Relaxed point defects in MoS2 (P63/mmc)

Each is one defect in a periodic cell, named by the atoms that it adds and removes. Nearby atoms may have rearranged, and its site needn't be the most stable one. Unless it was free, the lattice is the bulk crystal's, which may come from another functional.

One interstitial Pd atom (Mo18PdS36, charge +2), relaxed in r2SCAN+rVV10:
55
Lattice="9.5191 0 0 4.7596 8.2438 0 0 0 12.4349" pbc="T T T"
Pd 3.172 1.826 0.419
S 11.122 6.414 1.649
S 1.494 0.855 1.66
S 4.87 0.865 1.659
S 7.943 0.915 1.656
S 6.357 3.663 1.657
S 9.531 3.664 1.655
S 3.191 3.775 1.655
S 4.769 6.41 1.653
S 7.944 6.412 1.656
Mo 3.174 1.824 3.169
Mo 6.365 1.829 3.215
Mo 9.505 1.828 3.216
Mo 4.774 4.587 3.213
Mo 7.938 4.577 3.199
Mo 11.102 4.59 3.209
Mo 6.341 7.307 3.215
Mo 9.533 7.309 3.21
Mo 12.697 7.322 3.206
S 1.606 0.923 4.736
S 4.751 0.922 4.735
S 3.179 3.652 4.731
S 7.938 0.913 4.763
S 6.363 3.671 4.759
S 9.525 3.673 4.757
S 4.763 6.413 4.763
S 7.944 6.41 4.757
S 11.119 6.416 4.762
S 3.165 1.831 7.67
S 6.356 1.839 7.686
S 9.494 1.837 7.686
S 4.767 4.588 7.686
S 7.926 4.578 7.708
S 11.083 4.587 7.686
S 6.334 7.305 7.685
S 9.513 7.305 7.684
S 12.684 7.325 7.703
Mo 1.558 0.906 9.207
Mo 4.78 0.905 9.206
Mo 7.927 0.923 9.25
Mo 3.168 3.697 9.21
Mo 4.758 6.413 9.249
Mo 7.928 6.42 9.25
Mo 11.099 6.415 9.247
Mo 6.342 3.668 9.252
Mo 9.515 3.667 9.251
S 3.162 1.832 10.649
S 6.328 1.824 10.792
S 9.513 1.824 10.793
S 4.74 4.583 10.793
S 7.923 4.583 10.806
S 11.103 4.585 10.795
S 6.331 7.339 10.792
S 9.512 7.338 10.793
S 12.681 7.328 10.805

One interstitial Pd atom (Mo18PdS36), relaxed in r2SCAN+rVV10:
55
Lattice="9.5191 0 0 4.7596 8.2438 0 0 0 12.4349" pbc="T T T"
Pd 3.151 1.817 0.424
S 1.458 0.845 1.636
S 4.878 0.862 1.638
S 3.183 3.791 1.637
S 7.931 0.921 1.656
S 6.352 3.669 1.655
S 9.519 3.667 1.652
S 4.759 6.409 1.655
S 7.933 6.413 1.651
S 11.109 6.414 1.653
Mo 3.166 1.826 3.162
Mo 6.36 1.84 3.222
Mo 9.496 1.837 3.222
Mo 4.772 4.587 3.221
Mo 7.934 4.581 3.205
Mo 11.092 4.588 3.214
Mo 6.338 7.305 3.22
Mo 9.52 7.31 3.214
Mo 12.689 7.326 3.21
S 1.606 0.927 4.735
S 4.738 0.928 4.734
S 3.172 3.639 4.734
S 7.93 0.912 4.776
S 6.359 3.672 4.77
S 9.515 3.67 4.767
S 4.755 6.412 4.775
S 7.935 6.409 4.766
S 11.108 6.413 4.77
S 3.174 1.832 7.66
S 6.366 1.841 7.68
S 9.499 1.839 7.679
S 4.778 4.591 7.68
S 7.934 4.58 7.705
S 11.089 4.591 7.679
S 6.343 7.306 7.678
S 9.522 7.308 7.679
S 12.693 7.327 7.702
Mo 1.567 0.904 9.199
Mo 4.786 0.905 9.202
Mo 3.176 3.693 9.203
Mo 7.936 6.418 9.249
Mo 11.106 6.412 9.248
Mo 7.936 0.921 9.251
Mo 6.349 3.665 9.25
Mo 9.526 3.664 9.25
Mo 4.766 6.412 9.25
S 3.17 1.83 10.659
S 6.334 1.823 10.795
S 9.532 1.821 10.794
S 4.748 4.573 10.795
S 7.934 4.58 10.81
S 11.118 4.575 10.795
S 6.345 7.341 10.795
S 9.522 7.339 10.795
S 12.692 7.326 10.808

One interstitial Pd atom (Mo18PdS36, charge +1, atomic moments summing to 0.9 μB), relaxed in r2SCAN+rVV10:
55
Lattice="9.5191 0 0 4.7596 8.2438 0 0 0 12.4349" pbc="T T T"
Pd 3.17 1.822 0.419
S 3.188 3.781 1.649
S 11.118 6.414 1.649
S 1.484 0.853 1.652
S 4.874 0.863 1.651
S 7.94 0.918 1.654
S 6.356 3.665 1.655
S 9.528 3.665 1.653
S 4.767 6.41 1.652
S 7.941 6.413 1.652
Mo 3.173 1.825 3.167
Mo 6.366 1.833 3.217
Mo 9.503 1.832 3.217
Mo 4.775 4.587 3.215
Mo 7.938 4.578 3.2
Mo 11.1 4.589 3.211
Mo 6.342 7.306 3.215
Mo 9.529 7.309 3.211
Mo 12.696 7.324 3.206
S 1.607 0.923 4.736
S 4.749 0.923 4.735
S 3.178 3.647 4.733
S 7.937 0.911 4.768
S 6.363 3.671 4.763
S 9.523 3.671 4.761
S 4.762 6.412 4.767
S 7.942 6.408 4.76
S 11.117 6.414 4.765
S 3.166 1.832 7.666
S 6.359 1.841 7.683
S 9.493 1.839 7.683
S 4.77 4.59 7.683
S 7.927 4.58 7.707
S 11.083 4.59 7.683
S 6.335 7.306 7.682
S 9.515 7.306 7.681
S 12.685 7.327 7.703
Mo 1.558 0.905 9.205
Mo 4.781 0.904 9.205
Mo 3.169 3.697 9.208
Mo 11.099 6.414 9.249
Mo 7.928 0.923 9.252
Mo 6.342 3.667 9.252
Mo 9.518 3.666 9.252
Mo 4.759 6.413 9.251
Mo 7.929 6.419 9.251
S 3.163 1.831 10.651
S 6.328 1.824 10.795
S 9.519 1.822 10.796
S 4.741 4.578 10.796
S 7.926 4.582 10.809
S 11.107 4.58 10.797
S 6.334 7.34 10.795
S 9.514 7.339 10.795
S 12.683 7.327 10.807

One interstitial Pd atom (Mo18PdS36, charge +1, atomic moments summing to 0.9 μB), relaxed in HSE06:
55
Lattice="9.5191 0 0 4.7596 8.2438 0 0 0 12.4349" pbc="T T T"
Pd 3.171 1.825 0.418
S 1.486 0.855 1.676
S 4.869 0.864 1.675
S 7.937 0.916 1.677
S 6.353 3.664 1.678
S 9.526 3.664 1.676
S 3.185 3.777 1.675
S 4.764 6.41 1.676
S 7.939 6.412 1.676
S 11.117 6.413 1.671
Mo 3.172 1.824 3.151
Mo 6.363 1.83 3.213
Mo 9.502 1.828 3.213
Mo 4.771 4.587 3.211
Mo 7.936 4.577 3.198
Mo 11.099 4.589 3.207
Mo 6.338 7.307 3.211
Mo 9.53 7.309 3.207
Mo 12.694 7.323 3.206
S 1.607 0.923 4.711
S 4.746 0.922 4.71
S 7.936 0.91 4.743
S 3.177 3.643 4.708
S 6.361 3.669 4.737
S 9.521 3.669 4.735
S 4.76 6.41 4.743
S 7.94 6.406 4.734
S 11.115 6.412 4.742
S 3.168 1.834 7.691
S 6.36 1.842 7.708
S 9.495 1.84 7.708
S 4.771 4.592 7.708
S 7.929 4.581 7.731
S 11.085 4.591 7.707
S 6.337 7.308 7.707
S 9.517 7.308 7.706
S 12.686 7.328 7.728
Mo 1.562 0.907 9.21
Mo 4.781 0.906 9.21
Mo 3.171 3.696 9.212
Mo 7.931 0.924 9.252
Mo 6.343 3.668 9.254
Mo 9.521 3.666 9.253
Mo 4.762 6.414 9.252
Mo 7.931 6.421 9.252
Mo 11.099 6.413 9.25
S 3.166 1.832 10.643
S 6.331 1.824 10.773
S 9.521 1.823 10.773
S 4.743 4.58 10.774
S 7.928 4.582 10.784
S 11.109 4.581 10.775
S 6.336 7.34 10.773
S 9.517 7.339 10.773
S 12.685 7.328 10.783

One interstitial Pd atom (Mo18PdS36), relaxed in HSE06:
55
Lattice="9.5191 0 0 4.7596 8.2438 0 0 0 12.4349" pbc="T T T"
Pd 3.153 1.817 0.429
S 1.458 0.845 1.659
S 4.875 0.861 1.661
S 7.929 0.919 1.682
S 6.35 3.668 1.683
S 9.517 3.665 1.68
S 3.181 3.789 1.66
S 4.758 6.408 1.681
S 7.932 6.412 1.679
S 11.108 6.413 1.679
Mo 3.165 1.825 3.148
Mo 6.357 1.837 3.223
Mo 9.495 1.834 3.222
Mo 4.769 4.585 3.222
Mo 7.932 4.58 3.208
Mo 11.092 4.587 3.216
Mo 6.335 7.305 3.22
Mo 9.52 7.311 3.215
Mo 12.687 7.324 3.213
S 1.608 0.928 4.71
S 4.732 0.929 4.709
S 3.171 3.633 4.709
S 6.358 3.671 4.747
S 9.514 3.668 4.744
S 7.933 6.408 4.743
S 11.106 6.412 4.748
S 7.929 0.911 4.753
S 4.754 6.411 4.752
S 3.175 1.833 7.682
S 6.367 1.842 7.703
S 9.501 1.839 7.703
S 4.779 4.592 7.703
S 7.936 4.582 7.728
S 11.091 4.591 7.702
S 6.344 7.308 7.702
S 9.523 7.309 7.702
S 12.693 7.327 7.726
Mo 1.573 0.908 9.201
Mo 4.784 0.909 9.203
Mo 7.938 0.923 9.248
Mo 3.178 3.69 9.204
Mo 6.35 3.667 9.248
Mo 9.529 3.665 9.248
Mo 4.769 6.413 9.248
Mo 7.938 6.421 9.248
Mo 11.106 6.412 9.246
S 3.172 1.831 10.654
S 6.335 1.823 10.769
S 9.533 1.821 10.769
S 4.749 4.574 10.769
S 7.936 4.581 10.781
S 11.12 4.576 10.769
S 6.345 7.343 10.769
S 9.524 7.341 10.769
S 12.693 7.326 10.779

One interstitial Pd atom (Mo18PdS36, charge +2), relaxed in HSE06:
55
Lattice="9.5191 0 0 4.7596 8.2438 0 0 0 12.4349" pbc="T T T"
Pd 3.174 1.827 0.421
S 1.496 0.857 1.68
S 4.866 0.864 1.679
S 7.941 0.914 1.677
S 6.355 3.662 1.677
S 9.53 3.663 1.677
S 3.189 3.772 1.677
S 4.767 6.409 1.674
S 7.943 6.411 1.677
S 11.122 6.413 1.67
Mo 3.173 1.822 3.148
Mo 6.363 1.825 3.208
Mo 9.505 1.824 3.208
Mo 4.771 4.586 3.206
Mo 7.936 4.575 3.194
Mo 11.102 4.589 3.203
Mo 6.338 7.308 3.207
Mo 9.534 7.309 3.204
Mo 12.697 7.322 3.202
S 1.607 0.922 4.707
S 4.748 0.922 4.707
S 7.937 0.912 4.736
S 3.178 3.648 4.702
S 6.361 3.669 4.731
S 9.524 3.671 4.728
S 4.763 6.411 4.736
S 7.943 6.408 4.729
S 11.117 6.413 4.736
S 3.166 1.833 7.696
S 6.357 1.84 7.713
S 9.496 1.838 7.713
S 4.768 4.589 7.714
S 7.927 4.58 7.734
S 11.085 4.589 7.713
S 6.335 7.308 7.713
S 9.514 7.307 7.71
S 12.684 7.326 7.73
Mo 1.562 0.91 9.217
Mo 4.778 0.907 9.215
Mo 3.169 3.695 9.22
Mo 7.929 0.925 9.253
Mo 6.342 3.669 9.257
Mo 9.517 3.668 9.255
Mo 4.76 6.414 9.253
Mo 7.929 6.422 9.254
Mo 11.098 6.415 9.251
S 3.163 1.833 10.644
S 6.331 1.825 10.773
S 9.513 1.825 10.774
S 4.742 4.585 10.774
S 7.924 4.585 10.784
S 11.103 4.586 10.776
S 6.331 7.338 10.772
S 9.514 7.338 10.774
S 12.682 7.329 10.782
